Relaxed structures: P212121 Ag2SiO3(010) on R-3c Al2O3(01-12)

1 cell of Ag2SiO3(010) on 2 of Al2O3(01-12), with [100] along [2-1-10]; the film is strained by +4.3% and +2.8% in the plane and −5.8% along its normal. The learned potential PET-MAD placed the film on the substrate, for up to three pairs of terminations. DFT then relaxed up to 6 Å on each side of the interface, with the rest of the substrate held and the rest of the film rigid, and the same atoms of each slab alone.

The interface (28 Ag, 40 Al, 102 O and 14 Si atoms), relaxed in r2SCAN+rVV10:
184
Lattice="4.7491 0 0 0 10.229 0 0 0 53.76" pbc="T T F"
O 3.141 1.017 6.629
O 3.983 3.575 6.631
O 3.141 6.132 6.629
O 3.983 8.689 6.631
Al 4.614 0.123 7.038
Al 2.51 2.68 7.038
Al 4.614 5.237 7.038
Al 2.51 7.795 7.038
O 0.93 1.597 7.544
O 1.445 4.154 7.544
O 0.93 6.712 7.544
O 1.445 9.268 7.544
Al 2.357 0.474 8.319
Al 0.019 3.032 8.32
Al 2.357 5.589 8.319
Al 0.019 8.146 8.32
O 3.11 2.291 8.768
O 4.014 4.849 8.769
O 3.11 7.406 8.768
O 4.014 9.964 8.769
O 1.638 0.562 10.045
O 0.736 3.118 10.046
O 1.638 5.676 10.045
O 0.736 8.232 10.046
Al 2.376 2.348 10.431
Al 4.748 4.905 10.432
Al 2.376 7.463 10.431
Al 4.748 10.02 10.432
O 3.829 1.233 11.139
O 3.295 3.791 11.139
O 3.829 6.348 11.139
O 3.295 8.905 11.139
Al 2.375 0.119 11.847
Al 0 2.676 11.847
Al 2.375 5.233 11.847
Al 0 7.79 11.847
O 1.647 1.909 12.202
O 0.727 4.466 12.202
O 1.647 7.023 12.202
O 0.727 9.58 12.202
O 3.102 0.206 13.548
O 4.022 2.763 13.548
O 3.102 5.32 13.548
O 4.022 7.878 13.548
Al 2.375 1.996 13.903
Al 0 4.553 13.903
Al 2.375 7.11 13.903
Al 0 9.668 13.903
O 0.92 0.881 14.611
O 1.454 3.438 14.611
O 0.92 5.995 14.611
O 1.454 8.553 14.611
Al 0 2.323 15.319
Al 2.375 4.881 15.319
Al 0 7.438 15.319
Al 2.375 9.995 15.319
O 3.102 1.556 15.674
O 4.022 4.114 15.674
O 3.102 6.671 15.674
O 4.022 9.228 15.674
O 0.727 2.411 17.019
O 1.647 4.968 17.019
O 0.727 7.525 17.019
O 1.647 10.082 17.019
Al 2.375 1.643 17.375
Al 0 4.201 17.375
Al 2.375 6.758 17.375
Al 0 9.315 17.375
O 3.832 0.524 18.082
O 3.292 3.083 18.081
O 3.826 5.646 18.069
O 3.298 8.204 18.081
Al 0.001 1.967 18.795
Al 2.371 4.523 18.788
Al 4.748 7.089 18.772
Al 2.386 9.643 18.806
O 1.646 1.192 19.155
O 0.721 3.763 19.163
O 1.635 6.323 19.153
O 0.741 8.876 19.178
O 4.013 7.152 20.44
O 4.025 2.012 20.477
O 3.089 4.633 20.468
O 3.118 9.736 20.517
Al 2.371 6.368 20.848
Al 2.381 1.261 20.854
Al 4.724 3.857 20.869
Al 0.026 9.021 20.883
O 1.478 2.694 21.569
O 0.94 5.3 21.625
O 0.982 0.171 21.653
O 1.49 7.811 21.658
Al 4.692 6.776 22.097
Al 0.006 1.708 22.256
Al 2.4 4.123 22.345
Al 2.428 9.29 22.407
O 4.017 3.399 22.519
O 3.176 5.912 22.638
O 4.059 8.43 22.56
O 3.232 0.788 22.724
O 1.711 3.845 24.002
O 0.267 1.483 24.054
O 2.341 9.46 24.241
Si 3.45 0.566 24.502
Ag 4.511 5.031 24.461
Ag 2.239 6.618 24.514
Ag 4.654 8.15 24.761
Si 1.222 2.555 24.871
O 2.57 1.738 25.255
O 4.198 10.107 25.844
O 0.677 6.513 26.077
O 0.454 3.03 26.183
Ag 3.34 3.861 26.643
Ag 1.997 9.318 26.59
Ag 0.314 1.148 27.558
Si 1.17 6.224 27.587
O 1.847 4.802 27.813
O 2.29 7.412 27.905
O 4.656 6.347 28.645
O 4.195 8.906 28.983
Ag 2.819 0.426 29.104
Si 3.492 7.438 29.054
Ag 3.173 3.969 29.313
O 1.407 2.033 29.455
O 2.793 7.147 30.468
Ag 1.034 9.086 30.609
Ag 1.383 5.535 30.82
Si 0.713 2.324 30.873
O 0.004 3.789 30.945
O 4.259 1.223 31.183
O 1.882 2.216 32.047
O 2.385 9.88 32.282
Si 3.089 1.117 32.353
Ag 3.761 8.133 32.402
Ag 3.409 4.586 32.616
O 0.419 6.524 32.752
O 3.788 1.405 33.769
Ag 0.797 9.699 33.906
Ag 0.448 3.018 34.117
O 1.824 4.768 34.241
Si 1.116 6.233 34.168
O 2.323 7.332 34.476
O 4.698 6.34 35.342
Si 3.492 7.438 35.649
O 4.195 8.906 35.579
Ag 2.819 0.426 35.699
Ag 3.173 3.969 35.908
O 1.407 2.033 36.051
O 2.793 7.147 37.064
Ag 1.034 9.086 37.205
Ag 1.383 5.535 37.416
Si 0.713 2.324 37.468
O 0.004 3.789 37.54
O 4.259 1.223 37.778
O 1.882 2.216 38.642
Si 3.089 1.117 38.949
O 2.385 9.88 38.877
Ag 3.761 8.133 38.997
Ag 3.409 4.586 39.211
O 0.419 6.524 39.347
O 3.788 1.405 40.365
Ag 0.797 9.699 40.501
Ag 0.448 3.018 40.712
O 1.824 4.768 40.836
Si 1.116 6.233 40.763
O 2.323 7.332 41.072
O 4.704 6.39 41.925
O 4.088 8.951 42.16
Ag 2.79 0.606 42.288
Si 3.477 7.441 42.252
Ag 3.179 3.991 42.562
O 1.296 2.116 42.753
Ag 0.878 9.382 43.606
O 2.835 7.084 43.686
Ag 1.377 5.583 44.065
Si 0.602 2.492 44.166
O 0.002 3.992 44.173
O 4.056 1.462 44.408
O 2.204 9.892 45.215
Ag 3.799 8.241 45.337
O 1.694 2.252 45.382
Si 2.899 1.151 45.561
Ag 0.537 10.216 46.612
O 3.518 1.009 47.023

The strained slab of P212121 Ag2SiO3(010) alone (28 Ag, 42 O and 14 Si atoms), relaxed in r2SCAN+rVV10:
84
Lattice="4.7491 0 0 0 10.229 0 0 0 38.4" pbc="T T F"
O 1.287 2.551 7.094
Ag 3.057 3.602 7.484
Si 0.675 2.437 8.561
O 4.217 1.339 8.742
Ag 1.567 5.587 8.746
O 4.742 3.923 8.901
O 1.836 2.131 9.712
Si 3.126 1.098 9.957
O 2.522 9.828 9.951
Ag 3.881 8.225 10.056
O 0.617 6.742 10.392
Ag 3.397 4.458 10.476
O 3.824 1.473 11.366
Ag 0.925 9.847 11.539
Ag 0.555 3.004 11.818
Si 1.241 6.389 11.836
O 1.864 4.88 11.925
O 2.449 7.451 12.186
O 0.059 6.483 12.989
Si 3.625 7.588 13.342
O 4.328 9.056 13.271
Ag 2.952 0.576 13.392
Ag 3.306 4.119 13.601
O 1.54 2.183 13.743
O 2.925 7.297 14.756
Ag 1.167 9.236 14.897
Ag 1.515 5.685 15.108
Si 0.846 2.474 15.161
O 0.137 3.939 15.233
O 4.392 1.373 15.471
O 2.014 2.366 16.334
Si 3.221 1.267 16.641
O 2.517 10.03 16.57
Ag 3.893 8.283 16.69
Ag 3.541 4.736 16.904
O 0.551 6.674 17.04
O 3.921 1.555 18.057
Ag 0.93 9.849 18.194
Ag 0.58 3.168 18.405
O 1.956 4.918 18.529
Si 1.249 6.383 18.456
O 2.455 7.481 18.764
O 0.082 6.49 19.63
Si 3.625 7.588 19.937
O 4.328 9.056 19.867
Ag 2.952 0.576 19.987
Ag 3.306 4.119 20.196
O 1.54 2.183 20.339
O 2.925 7.297 21.352
Ag 1.167 9.236 21.493
Ag 1.515 5.685 21.703
Si 0.846 2.474 21.756
O 0.137 3.939 21.828
O 4.392 1.373 22.066
O 2.014 2.366 22.93
Si 3.221 1.267 23.237
O 2.517 10.03 23.166
Ag 3.893 8.283 23.285
Ag 3.541 4.736 23.499
O 0.551 6.674 23.635
O 3.921 1.555 24.653
Ag 0.93 9.849 24.789
Ag 0.58 3.168 25
O 1.956 4.918 25.124
Si 1.249 6.383 25.051
O 2.455 7.481 25.36
O 0.087 6.54 26.213
O 4.221 9.101 26.448
Si 3.61 7.59 26.54
Ag 2.923 0.756 26.576
Ag 3.311 4.141 26.85
O 1.428 2.265 27.041
Ag 1.01 9.532 27.894
O 2.967 7.234 27.974
Ag 1.509 5.733 28.353
Si 0.735 2.642 28.454
O 0.134 4.142 28.461
O 4.189 1.612 28.696
O 2.336 10.042 29.503
Ag 3.932 8.39 29.625
O 1.826 2.402 29.67
Si 3.031 1.301 29.849
Ag 0.67 0.137 30.9
O 3.651 1.159 31.311
